Relaxed point defects in TiZr2GeO8 (I-42m)

Each is one defect in a periodic cell, named by the atoms that it adds and removes. Nearby atoms may have rearranged, and its site needn't be the most stable one. Unless it was free, the lattice is the bulk crystal's, which may come from another functional.

One interstitial Ti atom (Ge8O64Ti9Zr16, charge +4), loosely relaxed in r2SCAN:
97
Lattice="-9.9488 0 0 0 -9.9488 0 -4.9744 -4.9744 10.094" pbc="T T T"
Ti -9.877 -9.934 0.02
Ti -5.04 -9.932 0.02
Ti -2.497 -4.957 0.041
Ge -7.431 -2.414 0.03
Ge -7.515 -7.515 0.056
O -6.354 -8.554 0.937
O -3.358 -6.515 0.941
O -6.393 -3.58 0.942
O -1.597 -3.409 0.886
O -1.312 -8.548 1.02
O -8.53 -6.319 0.952
O -8.536 -1.351 0.951
O -3.626 -1.383 1.034
O -1.013 -5.676 1.408
O -3.953 -4.24 1.384
O -3.997 -8.99 1.51
O -8.897 -8.875 1.467
O -5.955 -5.972 1.545
O -8.961 -3.931 1.532
O -5.972 -1.001 1.5
O -0.936 -0.917 1.531
Zr -7.463 -9.946 2.531
Zr -4.965 -7.511 2.537
Zr -9.996 -7.436 2.526
Zr -4.929 -2.5 2.514
Zr -9.962 -2.429 2.547
Zr -2.49 -9.948 2.587
Zr -7.47 -4.965 2.589
Zr -2.494 -4.979 2.849
O -8.417 -11.474 3.547
O -6.521 -8.401 3.531
O -11.524 -8.346 3.538
O -8.445 -6.502 3.536
O -6.492 -3.422 3.52
O -3.422 -11.528 3.552
O -3.488 -6.536 3.628
O -11.461 -3.397 3.599
O -6.019 -11.032 4.048
O -8.931 -8.859 4.024
O -11.037 -10.977 4.117
O -3.907 -8.909 4.1
O -10.987 -5.992 4.074
O -6.104 -6.035 4.114
O -8.838 -3.893 4.107
O -3.957 -3.947 4.055
Ge -4.974 -9.981 5.041
Ge -9.967 -9.892 5.043
Ti -7.472 -7.42 4.987
Ti -7.444 -2.507 4.991
Ti -12.396 -12.368 5.111
Ti -2.541 -7.508 5.115
Ge -4.996 -5.01 5.064
Ge -9.946 -4.911 5.064
O -8.908 -10.962 6.021
O -3.869 -11.002 6.009
O -11.074 -8.863 6
O -6.044 -8.896 5.996
O -3.944 -6.061 6.045
O -6.044 -3.943 6.031
O -11.01 -3.849 6.025
O -8.913 -5.962 6.058
O -6.475 -11.49 6.481
O -8.474 -8.371 6.457
O -11.508 -6.495 6.543
O -3.449 -3.429 6.525
O -11.469 -11.47 6.605
O -3.482 -8.404 6.59
O -6.561 -6.557 6.581
O -8.388 -3.358 6.576
Zr -7.47 -9.92 7.28
Zr -4.96 -12.446 7.535
Zr -12.454 -9.936 7.531
Zr -9.979 -7.409 7.529
Zr -7.467 -4.951 7.512
Zr -9.921 -12.415 7.607
Zr -5.012 -7.439 7.602
Zr -12.443 -4.95 7.557
O -10.887 -13.992 8.561
O -13.965 -10.908 8.578
O -5.952 -9.119 8.646
O -10.931 -8.963 8.562
O -13.96 -5.897 8.583
O -6.045 -13.821 8.654
O -8.979 -10.754 8.688
O -8.859 -6.06 8.674
O -8.623 -13.576 9.117
O -13.523 -13.497 9.107
O -6.562 -11.358 9.121
O -8.369 -8.513 9.088
O -11.334 -6.373 9.125
O -6.286 -6.285 9.119
O -11.415 -11.376 9.183
O -13.48 -8.494 9.17
Ge -7.384 -12.71 10.016
Ge -7.549 -7.158 9.976
Ti -10.299 -9.988 10.077
Ti -14.611 -9.874 10.09

One interstitial Ti atom (Ge8O64Ti9Zr16, charge +3, atomic moments summing to 0.9 μB), loosely relaxed in r2SCAN:
97
Lattice="-9.9488 0 0 0 -9.9488 0 -4.9744 -4.9744 10.094" pbc="T T T"
Ti -9.887 -9.936 0.02
Ti -5.041 -9.931 0.027
Ge -7.479 -7.481 0.02
Ti -2.483 -4.954 0.02
Ge -7.452 -2.44 0.011
O -6.379 -8.55 0.94
O -3.415 -6.507 0.92
O -8.535 -6.356 0.949
O -6.395 -3.563 0.943
O -1.573 -3.393 0.906
O -8.539 -1.368 0.943
O -1.345 -8.559 1.023
O -3.629 -1.356 1.029
O -4.01 -8.977 1.509
O -8.957 -8.931 1.5
O -5.948 -5.955 1.533
O -1.02 -5.719 1.457
O -3.963 -4.19 1.45
O -8.982 -3.962 1.528
O -5.961 -0.978 1.511
O -0.954 -0.925 1.519
Zr -7.469 -9.939 2.527
Zr -4.969 -7.488 2.531
Zr -9.993 -7.43 2.519
Zr -4.939 -2.497 2.516
Zr -9.97 -2.437 2.525
Zr -2.492 -9.938 2.581
Zr -7.469 -4.96 2.566
Zr -2.495 -4.964 2.812
O -8.418 -11.48 3.525
O -3.42 -11.523 3.543
O -6.52 -8.393 3.524
O -11.517 -8.349 3.541
O -8.443 -6.494 3.528
O -6.492 -3.428 3.522
O -3.484 -6.525 3.615
O -11.452 -3.401 3.607
O -8.914 -8.849 4.043
O -11.039 -10.972 4.101
O -6.028 -11.028 4.054
O -3.902 -8.905 4.096
O -11 -6.003 4.1
O -6.094 -6.032 4.11
O -8.84 -3.892 4.106
O -3.937 -3.921 4.095
Ge -4.97 -9.979 5.035
Ge -9.967 -9.894 5.033
Ti -7.474 -7.42 4.988
Ti -7.456 -2.502 4.988
Ti -12.412 -12.379 5.107
Ti -2.524 -7.493 5.11
Ge -4.989 -5.004 5.066
Ge -9.947 -4.916 5.064
O -8.903 -10.976 5.991
O -3.871 -11.007 6
O -11.064 -8.861 5.996
O -6.033 -8.889 5.988
O -3.936 -6.061 6.042
O -8.901 -5.971 6.045
O -11.003 -3.856 6.035
O -6.041 -3.941 6.033
O -6.477 -11.495 6.485
O -8.461 -8.37 6.474
O -11.465 -11.466 6.589
O -3.471 -8.406 6.586
O -6.552 -6.553 6.574
O -11.504 -6.501 6.563
O -8.383 -3.365 6.571
O -3.437 -3.421 6.557
Zr -7.471 -9.93 7.291
Zr -12.442 -9.935 7.537
Zr -9.965 -7.413 7.549
Zr -7.464 -4.955 7.516
Zr -9.922 -12.413 7.595
Zr -4.97 -12.449 7.552
Zr -5.01 -7.452 7.595
Zr -12.44 -4.956 7.569
O -10.89 -13.982 8.568
O -6.018 -13.863 8.646
O -13.955 -10.908 8.569
O -8.928 -10.766 8.635
O -5.997 -9.115 8.63
O -10.919 -8.968 8.561
O -13.969 -5.902 8.576
O -8.882 -6.026 8.661
O -8.611 -13.57 9.107
O -13.516 -13.5 9.132
O -8.446 -8.473 9.136
O -11.346 -6.373 9.137
O -6.303 -6.303 9.109
O -11.37 -11.368 9.161
O -6.482 -11.408 9.153
O -13.505 -8.506 9.156
Ge -7.408 -12.691 10.035
Ge -7.542 -7.167 10.007
Ti -10.19 -9.954 10.089
Ti -14.689 -9.916 10.089

One interstitial Ge atom (Ge9O64Ti8Zr16, charge +4), loosely relaxed in r2SCAN:
97
Lattice="-9.9488 0 0 0 -9.9488 0 -4.9744 -4.9744 10.094" pbc="T T T"
Ti -9.876 -9.938 0.015
Ti -5.052 -9.934 0.015
Ge -7.643 -7.525 0.147
Ge -7.287 -2.398 0.145
Ge -2.49 -4.963 0.49
O -3.605 -6.517 0.707
O -1.376 -3.41 0.708
O -6.399 -8.609 0.896
O -8.665 -6.258 0.934
O -6.261 -3.662 0.931
O -8.527 -1.315 0.898
O -1.4 -8.461 1.027
O -3.574 -1.464 1.031
O -4.076 -9.057 1.513
O -8.897 -8.804 1.467
O -6.003 -6.03 1.486
O -8.925 -3.892 1.489
O -6.027 -1.118 1.466
O -0.901 -0.866 1.512
O -1.265 -5.702 1.697
O -3.717 -4.225 1.698
Zr -7.463 -9.937 2.509
Zr -2.489 -9.937 2.541
Zr -4.966 -7.498 2.494
Zr -10.039 -7.375 2.536
Zr -4.888 -2.551 2.534
Zr -9.96 -2.421 2.496
Zr -7.464 -4.962 2.555
Zr -2.489 -4.962 3.225
O -8.406 -11.483 3.475
O -3.411 -11.508 3.545
O -11.515 -8.365 3.544
O -6.517 -8.394 3.474
O -8.434 -6.492 3.538
O -6.49 -3.435 3.533
O -3.499 -6.624 3.636
O -11.424 -3.301 3.635
O -6.03 -11.038 4.047
O -8.897 -8.838 4.047
O -11.031 -10.925 4.077
O -3.895 -8.949 4.078
O -6.082 -6.039 4.06
O -8.841 -3.887 4.065
O -10.929 -6.049 4.205
O -3.992 -3.872 4.209
Ti -7.462 -12.384 4.992
Ge -4.999 -9.968 5.03
Ge -9.932 -9.904 5.031
Ti -7.465 -7.493 4.986
Ti -12.403 -12.29 5.099
Ti -2.532 -7.585 5.098
Ge -5.07 -5.018 5.096
Ge -9.863 -4.899 5.098
O -8.805 -10.979 5.906
O -6.125 -8.89 5.905
O -3.882 -11.001 5.985
O -11.052 -8.87 5.984
O -3.91 -6.016 6.013
O -11.03 -3.902 6.009
O -8.918 -5.975 6.125
O -6.026 -3.938 6.11
O -11.429 -11.425 6.542
O -3.505 -8.445 6.544
O -6.533 -6.51 6.508
O -8.405 -3.41 6.514
O -6.475 -11.488 6.556
O -8.458 -8.381 6.555
O -11.571 -6.552 6.578
O -3.366 -3.369 6.582
Zr -7.468 -9.935 7.433
Zr -9.956 -12.51 7.524
Zr -4.897 -12.423 7.502
Zr -12.441 -9.936 7.524
Zr -10.037 -7.445 7.498
Zr -4.983 -7.358 7.522
Zr -7.468 -4.962 7.521
Zr -12.443 -4.962 7.55
O -9.117 -10.931 8.429
O -5.81 -8.943 8.428
O -14.002 -10.833 8.544
O -10.875 -9.043 8.539
O -10.877 -14.053 8.552
O -14 -5.824 8.557
O -6.164 -13.602 8.664
O -8.766 -6.275 8.668
O -8.626 -13.68 9.102
O -13.585 -13.479 9.111
O -11.296 -6.393 9.108
O -6.305 -6.196 9.1
O -11.515 -11.446 9.171
O -13.361 -8.43 9.173
O -6.622 -11.052 9.301
O -8.308 -8.824 9.303
Ge -7.375 -12.662 9.881
Ti -10.256 -10.225 9.938
Ti -14.621 -9.647 9.938
Ge -7.553 -7.215 9.882

One interstitial Ge atom (Ge9O64Ti8Zr16, charge +2), loosely relaxed in r2SCAN:
97
Lattice="-9.9488 0 0 0 -9.9488 0 -4.9744 -4.9744 10.094" pbc="T T T"
Ge -2.403 -2.242 0.004
Ge -7.513 -7.512 0.062
O -6.321 -8.544 0.911
O -6.466 -3.567 0.903
O -1.29 -8.632 0.965
O -3.366 -6.557 1.007
O -8.556 -6.4 0.975
O -1.388 -3.331 0.998
O -8.512 -1.406 0.988
O -3.569 -1.388 0.998
O -3.979 -4.212 1.323
O -8.877 -8.96 1.461
O -3.956 -8.989 1.471
O -9.04 -4.011 1.526
O -5.888 -0.965 1.532
O -5.985 -5.959 1.551
O -0.898 -0.914 1.564
O -0.907 -5.902 1.661
Zr -7.451 -10.009 2.526
Zr -9.926 -7.521 2.519
Zr -4.973 -7.528 2.518
Zr -7.571 -4.995 2.537
Zr -9.958 -2.488 2.541
Zr -4.925 -2.523 2.496
Zr -2.483 -9.97 2.567
Zr -2.434 -5.047 2.774
O -3.407 -11.557 3.526
O -11.521 -8.378 3.519
O -6.544 -8.418 3.47
O -6.509 -3.459 3.453
O -8.403 -11.502 3.583
O -3.48 -6.551 3.614
O -8.46 -6.524 3.577
O -11.46 -3.456 3.62
O -6 -11.092 4.039
O -8.904 -8.92 4.043
O -3.931 -8.931 4.03
O -3.957 -3.972 3.998
O -11.041 -11.007 4.146
O -6.082 -6.089 4.108
O -8.843 -3.93 4.108
O -11.056 -6.029 4.2
Ge -4.976 -9.991 4.999
Ti -7.447 -7.443 4.992
Ge -4.995 -5.009 5.019
Ti -7.41 -2.54 4.98
Ti -12.387 -12.385 5.108
Ge -9.97 -9.914 5.07
Ti -12.417 -7.479 5.098
Ge -9.949 -4.931 5.088
O -6.083 -8.894 5.887
O -6.068 -3.914 5.94
O -3.871 -10.992 5.979
O -11.058 -8.832 5.98
O -3.929 -6.002 6.047
O -10.974 -3.832 6.049
O -8.933 -10.952 6.092
O -8.903 -5.992 6.053
O -6.487 -11.467 6.467
O -8.457 -8.373 6.473
O -3.487 -8.4 6.51
O -3.43 -3.421 6.505
O -11.486 -11.464 6.632
O -11.517 -6.503 6.619
O -6.548 -6.544 6.567
O -8.384 -3.367 6.56
Zr -7.409 -9.872 7.315
Zr -4.981 -12.434 7.548
Zr -7.455 -4.954 7.521
Zr -9.903 -12.397 7.591
Zr -12.545 -9.93 7.551
Zr -9.943 -7.395 7.571
Zr -4.956 -7.4 7.568
Zr -12.428 -4.909 7.562
O -5.88 -9.022 8.425
O -5.867 -14.013 8.52
O -10.96 -8.961 8.535
O -10.864 -13.954 8.556
O -14.014 -10.913 8.562
O -13.847 -5.969 8.63
O -8.936 -5.926 8.611
O -8.953 -10.708 8.764
O -13.486 -13.517 9.104
O -8.544 -13.531 9.086
O -6.368 -11.594 9.087
O -13.531 -8.526 9.113
O -8.339 -8.36 9.082
O -6.265 -6.29 9.123
O -11.44 -11.351 9.184
O -11.295 -6.377 9.177
Ge -12.491 -7.408 10.022
Ge -7.383 -12.68 10.089
Ti -10.441 -9.945 10.092
Ge -7.76 -9.948 10.089
Ti -5.13 -9.949 10.092
Ti -14.837 -4.972 10.091
Ti -9.967 -4.973 10.09

One interstitial Ge atom (Ge9O64Ti8Zr16, charge +3, atomic moments summing to 0.9 μB), loosely relaxed in r2SCAN:
97
Lattice="-9.9488 0 0 0 -9.9488 0 -4.9744 -4.9744 10.094" pbc="T T T"
Ge -7.49 -2.435 0.005
Ge -2.292 -2.24 0.117
O -1.637 -3.861 0.789
O -6.407 -8.596 0.905
O -8.541 -6.404 0.921
O -3.658 -1.466 0.946
O -1.35 -8.718 1
O -3.283 -6.547 1
O -6.49 -3.521 1.018
O -8.584 -1.397 0.976
O -4.046 -4.217 1.432
O -1.142 -1.295 1.43
O -8.981 -9.042 1.503
O -4.03 -9.038 1.51
O -6.028 -6.042 1.547
O -9.065 -4.003 1.527
O -5.932 -0.986 1.545
O -0.853 -5.948 1.626
Zr -7.416 -9.959 2.538
Zr -9.938 -7.517 2.541
Zr -4.956 -7.507 2.517
Zr -4.929 -2.528 2.509
Zr -2.508 -9.96 2.554
Zr -7.502 -4.984 2.57
Zr -9.848 -2.463 2.639
Zr -2.392 -5.073 2.748
O -3.381 -11.547 3.522
O -11.51 -8.395 3.524
O -6.5 -8.406 3.489
O -11.43 -3.432 3.537
O -8.336 -11.499 3.583
O -3.473 -6.561 3.602
O -8.438 -6.515 3.554
O -6.47 -3.481 3.558
O -10.946 -10.978 4.049
O -3.889 -3.958 4.038
O -5.985 -11.077 4.078
O -8.857 -8.894 4.067
O -3.88 -8.938 4.058
O -6.075 -6.059 4.11
O -8.834 -3.916 4.103
O -11.033 -6.039 4.184
Ti -12.352 -12.398 5.045
Ge -4.949 -9.977 5.015
Ti -7.45 -7.427 4.999
Ge -4.951 -5.009 5.018
Ti -7.378 -2.524 5.042
Ge -9.926 -9.912 5.071
Ti -12.422 -7.494 5.09
Ge -9.923 -4.945 5.075
O -6.059 -8.883 5.904
O -8.863 -10.966 6.047
O -3.859 -11.008 5.984
O -11.05 -8.862 5.979
O -8.853 -5.986 6.028
O -3.882 -6.028 6.02
O -5.971 -3.944 6.04
O -10.96 -3.845 6.009
O -6.456 -11.491 6.548
O -11.445 -11.441 6.53
O -8.449 -8.364 6.484
O -3.465 -8.409 6.533
O -3.362 -3.423 6.504
O -11.475 -6.516 6.599
O -6.536 -6.527 6.565
O -8.358 -3.378 6.562
Zr -7.365 -9.851 7.339
Zr -4.875 -12.458 7.451
Zr -12.477 -9.938 7.517
Zr -4.962 -7.406 7.546
Zr -12.39 -4.962 7.55
Zr -7.481 -4.959 7.535
Zr -9.902 -12.393 7.58
Zr -9.93 -7.415 7.571
O -10.905 -13.937 8.542
O -5.825 -8.975 8.46
O -11.002 -8.882 8.542
O -14.039 -10.919 8.561
O -13.956 -5.879 8.584
O -9.003 -5.884 8.576
O -6.118 -13.626 8.658
O -9.019 -10.704 8.653
O -13.559 -13.525 9.111
O -8.634 -13.454 9.141
O -11.464 -11.403 9.071
O -8.254 -8.374 9.086
O -6.323 -6.203 9.087
O -13.515 -8.516 9.167
O -11.381 -6.327 9.183
O -6.61 -11.06 9.299
Ge -7.267 -12.68 9.971
Ge -12.467 -12.488 10.084
Ti -14.815 -9.948 10.091
Ti -10.502 -9.949 10.092
Ge -7.993 -9.948 10.09
Ti -14.814 -4.978 10.092
Ti -9.993 -4.974 10.091

O in place of one Zr atom (Ge8O65Ti8Zr15, charge +2, atomic moments summing to 1.7 μB), loosely relaxed in r2SCAN:
96
Lattice="-9.9488 0 0 0 -9.9488 0 -4.9744 -4.9744 10.094" pbc="T T T"
Ge -7.448 -7.407 0.001
Ti -4.928 -0.093 0.008
Ti -5.019 -4.937 0.089
O -8.48 -6.224 0.834
O -6.416 -3.6 0.926
O -3.546 -1.369 0.928
O -1.662 -8.294 1.03
O -3.549 -6.289 1.035
O -8.572 -1.555 0.977
O -6.596 -8.469 1.131
O -1.621 -3.26 1.249
O -9.089 -9.125 1.37
O -0.927 -5.252 1.38
O -4.156 -9.02 1.525
O -5.962 -5.924 1.525
O -9.112 -3.976 1.467
O -5.964 -0.958 1.525
O -0.9 -0.749 1.488
O -4.108 -4.001 1.57
O -1.06 -7.641 2.113
Zr -2.634 -10.072 2.488
Zr -5.024 -7.443 2.517
Zr -7.468 -9.885 2.594
Zr -7.61 -5.091 2.569
Zr -5.121 -2.523 2.56
Zr -10.004 -2.401 2.605
Zr -2.585 -4.881 2.697
O -11.302 -8.335 3.192
O -3.485 -11.571 3.492
O -8.422 -11.516 3.57
O -8.431 -6.585 3.583
O -3.487 -6.552 3.556
O -6.609 -3.494 3.551
O -6.319 -8.526 3.676
O -11.503 -3.375 3.712
O -11.045 -10.879 4.016
O -8.973 -3.964 4.049
O -6.054 -11.061 4.128
O -8.672 -9.009 4.142
O -3.704 -8.946 4.094
O -6.082 -6.071 4.066
O -3.968 -3.939 4.132
O -11.264 -5.931 4.214
Ti -7.566 -7.436 4.936
Ge -9.899 -9.936 5.022
Ge -4.94 -9.932 4.988
Ti -2.557 -12.431 5.12
Ti -2.562 -7.288 5.128
Ge -10.006 -5.004 5.066
Ge -5.045 -5.026 5.06
Ti -7.475 -2.497 5.064
O -3.887 -11.057 5.926
O -11.005 -8.806 5.86
O -8.918 -6.057 6.019
O -3.905 -6.048 6.001
O -6.035 -3.919 6.033
O -8.929 -11.017 6.067
O -5.914 -8.995 6.145
O -10.973 -3.938 6.141
O -11.455 -11.497 6.514
O -6.488 -6.521 6.54
O -6.552 -11.545 6.6
O -8.37 -8.413 6.571
O -3.406 -8.379 6.572
O -11.5 -6.516 6.642
O -8.398 -3.457 6.558
O -3.412 -3.464 6.6
Zr -9.95 -12.464 7.546
Zr -12.369 -9.922 7.472
Zr -7.395 -9.913 7.529
Zr -9.92 -7.483 7.543
Zr -5.003 -7.505 7.544
Zr -4.988 -12.482 7.557
Zr -7.444 -4.993 7.567
Zr -12.348 -4.95 7.632
O -13.85 -10.964 8.441
O -10.788 -9.108 8.496
O -5.863 -14.037 8.615
O -13.856 -6.033 8.58
O -8.921 -6.016 8.602
O -10.828 -13.999 8.697
O -8.751 -11.099 8.663
O -5.932 -8.961 8.708
O -11.254 -11.425 9.131
O -13.397 -8.629 9.111
O -6.329 -6.437 9.135
O -8.418 -13.628 9.184
O -13.447 -13.539 9.172
O -6.184 -11.414 9.185
O -8.521 -8.612 9.169
O -11.287 -6.445 9.16
Ge -7.669 -12.154 9.851
Ti -14.677 -10.001 9.901
Ge -7.506 -7.442 10.024
Ti -14.825 -5.103 9.959
Ge -12.419 -7.466 10.076

O in place of one Zr atom (Ge8O65Ti8Zr15, charge -2), loosely relaxed in r2SCAN:
96
Lattice="-9.9488 0 0 0 -9.9488 0 -4.9744 -4.9744 10.094" pbc="T T T"
Ti -4.982 -9.925 0.022
Ti -4.926 -4.937 0.01
Ge -7.438 -2.474 0.013
Ti -0.029 -0.041 0.017
Ge -2.386 -7.472 0.125
Ge -2.384 -2.509 0.139
O -1.624 -8.991 0.748
O -8.502 -6.24 0.835
O -6.464 -8.477 0.949
O -3.603 -6.368 0.91
O -1.488 -3.923 0.905
O -6.355 -3.537 0.934
O -8.581 -1.551 1.003
O -3.611 -1.445 0.963
O -9.071 -9.174 1.36
O -1.128 -1.344 1.406
O -4.079 -9.011 1.532
O -5.954 -5.909 1.492
O -9.095 -4.096 1.563
O -4.053 -4.039 1.581
O -5.965 -0.9 1.556
O -1.283 -6.545 1.714
Zr -2.461 -10.002 2.442
Zr -7.555 -9.842 2.486
Zr -4.981 -7.418 2.473
Zr -7.536 -5.081 2.544
Zr -5.034 -2.47 2.529
O -10.54 -7.474 2.587
Zr -2.502 -4.965 2.605
Zr -9.867 -2.499 2.607
O -11.516 -8.207 3.339
O -8.342 -11.506 3.539
O -3.418 -11.51 3.509
O -6.382 -8.465 3.514
O -3.508 -6.501 3.539
O -6.562 -3.478 3.497
O -11.504 -3.353 3.532
O -8.355 -6.504 3.663
O -10.926 -10.839 3.936
O -5.999 -6.064 4.047
O -5.985 -11.082 4.145
O -3.729 -8.914 4.094
O -8.925 -3.92 4.113
O -3.904 -3.905 4.094
O -8.642 -8.974 4.155
O -11.281 -5.846 4.287
Ti -7.484 -7.46 4.946
Ge -9.879 -9.894 5.025
Ge -4.925 -9.91 4.993
Ge -4.994 -4.976 5.023
Ti -7.415 -12.418 5.058
Ti -2.526 -12.414 5.065
Ti -12.426 -7.321 5.061
Ge -9.983 -4.954 5.112
O -10.981 -8.783 5.89
O -6.022 -3.838 5.943
O -8.885 -11.027 5.997
O -3.88 -11.006 5.964
O -5.978 -8.866 5.985
O -3.891 -5.995 6.002
O -8.942 -6.02 6.076
O -10.993 -3.822 6.061
O -11.442 -11.411 6.476
O -6.495 -6.435 6.503
O -3.416 -3.405 6.537
O -6.534 -11.472 6.623
O -8.38 -8.374 6.607
O -3.404 -8.344 6.59
O -8.378 -3.424 6.563
O -11.502 -6.496 6.676
Zr -12.386 -9.9 7.499
Zr -5.007 -7.417 7.528
Zr -9.9 -12.391 7.586
Zr -4.964 -12.418 7.561
Zr -7.432 -9.892 7.584
Zr -9.896 -7.407 7.609
Zr -7.461 -4.955 7.592
Zr -12.429 -4.924 7.611
O -5.845 -14.024 8.473
O -13.909 -10.871 8.476
O -10.869 -8.967 8.531
O -5.843 -9.014 8.531
O -10.865 -13.951 8.591
O -8.977 -10.805 8.55
O -13.918 -5.962 8.599
O -8.998 -5.845 8.618
O -13.478 -13.442 9.069
O -8.51 -13.378 9.136
O -11.319 -11.352 9.086
O -6.407 -6.49 9.071
O -6.269 -11.402 9.24
O -13.463 -8.58 9.184
O -8.506 -8.477 9.212
O -11.348 -6.345 9.199
Ge -12.447 -12.365 10.045
Ti -14.756 -9.915 10.017

O in place of one Zr atom (Ge8O65Ti8Zr15, charge -4), loosely relaxed in r2SCAN:
96
Lattice="-9.9488 0 0 0 -9.9488 0 -4.9744 -4.9744 10.094" pbc="T T T"
Ti -9.874 -9.868 0.042
Ti -4.964 -9.911 0.006
Ti -4.963 -4.947 0.021
Ti -9.911 -5.074 0.079
O -1.475 -8.776 0.783
O -6.291 -8.515 0.853
O -8.365 -6.253 0.889
O -1.334 -3.586 0.92
O -6.251 -3.542 0.882
O -3.491 -6.461 0.96
O -8.433 -1.524 1.025
O -3.447 -1.473 1.002
O -8.853 -9.044 1.324
O -0.929 -6 1.352
O -3.975 -9.056 1.549
O -5.862 -5.906 1.522
O -0.81 -1.041 1.474
O -5.85 -0.921 1.524
O -8.975 -4.08 1.582
O -3.95 -4.082 1.553
Zr -2.304 -10.019 2.412
Zr -7.47 -9.923 2.493
Zr -4.874 -7.468 2.501
Zr -2.324 -5.085 2.454
Zr -9.884 -2.552 2.537
Zr -4.938 -2.512 2.515
Zr -7.514 -5.154 2.58
O -10.527 -8.725 3.329
O -6.481 -8.336 3.371
O -11.535 -3.416 3.448
O -6.568 -3.435 3.433
O -8.413 -11.503 3.541
O -3.449 -11.367 3.529
O -1.94 -8.344 3.54
O -3.517 -6.343 3.549
O -8.436 -6.52 3.716
O -11.028 -11.079 4.122
O -6.032 -11.018 4.064
O -6.029 -6.032 4.072
O -8.912 -3.919 4.125
O -3.966 -3.746 4.115
O -4.078 -8.63 4.2
O -11.195 -5.957 4.188
O -8.403 -9.119 4.298
Ge -9.953 -9.819 4.904
Ti -7.483 -7.493 4.941
Ti -2.502 -12.372 4.987
Ge -5.012 -9.901 5.015
Ge -4.986 -4.922 4.984
Ti -7.481 -2.482 5.014
Ti -2.583 -7.301 5.116
Ge -10.009 -4.977 5.064
O -11.01 -8.78 5.933
O -6.089 -3.859 5.917
O -9.014 -10.981 6.008
O -3.931 -10.939 5.979
O -6.076 -8.869 6.007
O -3.936 -5.961 6.002
O -11.041 -3.812 5.96
O -8.991 -5.952 6.131
O -6.56 -11.442 6.494
O -6.528 -6.465 6.546
O -3.464 -3.387 6.529
O -11.574 -11.455 6.582
O -8.421 -8.318 6.637
O -3.442 -8.322 6.636
O -11.545 -6.454 6.633
O -8.395 -3.371 6.583
Zr -9.972 -12.352 7.528
Zr -5.017 -12.393 7.51
Zr -7.498 -9.913 7.529
Zr -12.471 -9.905 7.562
Zr -9.97 -7.4 7.584
Zr -5.051 -7.434 7.601
Zr -7.492 -4.964 7.56
Zr -12.48 -4.887 7.578
O -5.866 -14.002 8.447
O -10.868 -13.984 8.498
O -13.993 -10.892 8.538
O -10.894 -8.994 8.526
O -8.994 -10.863 8.584
O -5.941 -9.022 8.552
O -13.944 -5.922 8.61
O -8.973 -5.92 8.654
O -6.403 -11.447 9.037
O -8.561 -13.48 9.132
O -13.474 -13.428 9.056
O -11.328 -11.36 9.116
O -6.408 -6.425 9.096
O -13.476 -8.552 9.174
O -8.552 -8.534 9.177
O -11.342 -6.362 9.16
Ge -7.401 -12.483 10.079
Ge -12.413 -12.424 10.08
Ge -12.38 -7.486 10.08
Ge -7.41 -7.51 10.086

O in place of one Zr atom (Ge8O65Ti8Zr15, charge +3, atomic moments summing to 2.6 μB), loosely relaxed in r2SCAN:
96
Lattice="-9.9488 0 0 0 -9.9488 0 -4.9744 -4.9744 10.094" pbc="T T T"
Ge -7.439 -7.416 0.006
Ti -4.952 -0.067 0.014
Ti -5.009 -4.95 0.079
O -8.464 -6.253 0.884
O -6.461 -3.635 0.948
O -3.56 -1.372 0.935
O -1.64 -8.304 1.029
O -3.526 -6.296 1.05
O -8.556 -1.536 0.99
O -6.539 -8.53 1.058
O -1.62 -3.277 1.229
O -9.081 -9.081 1.363
O -0.921 -5.261 1.373
O -9.11 -3.976 1.447
O -4.134 -9.017 1.517
O -5.945 -5.939 1.54
O -5.961 -0.97 1.529
O -0.899 -0.757 1.499
O -4.125 -4.003 1.558
O -1.059 -7.646 2.121
Zr -2.629 -10.078 2.491
Zr -5.009 -7.461 2.514
Zr -7.565 -5.042 2.528
Zr -7.487 -9.913 2.564
Zr -5.099 -2.512 2.568
Zr -10.007 -2.413 2.591
Zr -2.593 -4.887 2.689
O -11.341 -8.328 3.203
O -3.484 -11.562 3.521
O -6.605 -3.466 3.547
O -8.435 -11.523 3.588
O -6.416 -8.456 3.605
O -8.527 -6.596 3.639
O -3.528 -6.534 3.576
O -11.495 -3.381 3.704
O -11.053 -10.888 4.026
O -8.959 -4.03 4.009
O -6.061 -11.023 4.123
O -8.683 -8.997 4.141
O -3.753 -8.933 4.079
O -6.146 -6.044 4.088
O -3.967 -3.94 4.121
O -11.296 -5.934 4.21
Ge -9.907 -9.935 5.025
Ge -4.922 -9.949 5.007
Ti -7.464 -7.542 5.037
Ge -10.025 -5.011 5.042
Ge -5.051 -5.02 5.048
Ti -7.454 -12.421 5.082
Ti -2.527 -12.435 5.126
Ti -2.578 -7.28 5.126
O -11.01 -8.803 5.87
O -3.884 -11.043 5.968
O -5.979 -8.925 6.041
O -8.899 -6.056 5.971
O -3.923 -6.042 6.01
O -6.03 -3.909 6.036
O -8.914 -10.995 6.077
O -10.972 -3.924 6.114
O -11.45 -11.49 6.525
O -8.393 -3.443 6.542
O -6.519 -11.52 6.601
O -8.363 -8.412 6.582
O -3.424 -8.395 6.563
O -11.5 -6.508 6.634
O -6.5 -6.533 6.564
O -3.404 -3.458 6.598
Zr -9.946 -12.46 7.545
Zr -12.361 -9.92 7.484
Zr -7.406 -9.928 7.546
Zr -9.932 -7.481 7.545
Zr -4.971 -12.486 7.571
Zr -4.984 -7.486 7.555
Zr -7.444 -4.978 7.566
Zr -12.357 -4.948 7.623
O -13.815 -10.987 8.486
O -10.782 -9.097 8.51
O -5.863 -14.041 8.618
O -13.855 -6.031 8.594
O -8.915 -6.019 8.583
O -10.819 -14.009 8.656
O -8.747 -11.098 8.679
O -5.893 -8.995 8.651
O -11.24 -11.425 9.145
O -13.399 -8.619 9.104
O -6.32 -6.447 9.148
O -8.421 -13.619 9.174
O -13.443 -13.543 9.171
O -6.181 -11.413 9.182
O -8.505 -8.622 9.166
O -11.283 -6.451 9.168
Ge -7.656 -12.164 9.864
Ti -14.671 -10.002 9.899
Ge -7.519 -7.432 10.027
Ti -14.832 -5.098 9.973
Ge -12.422 -7.466 10.084
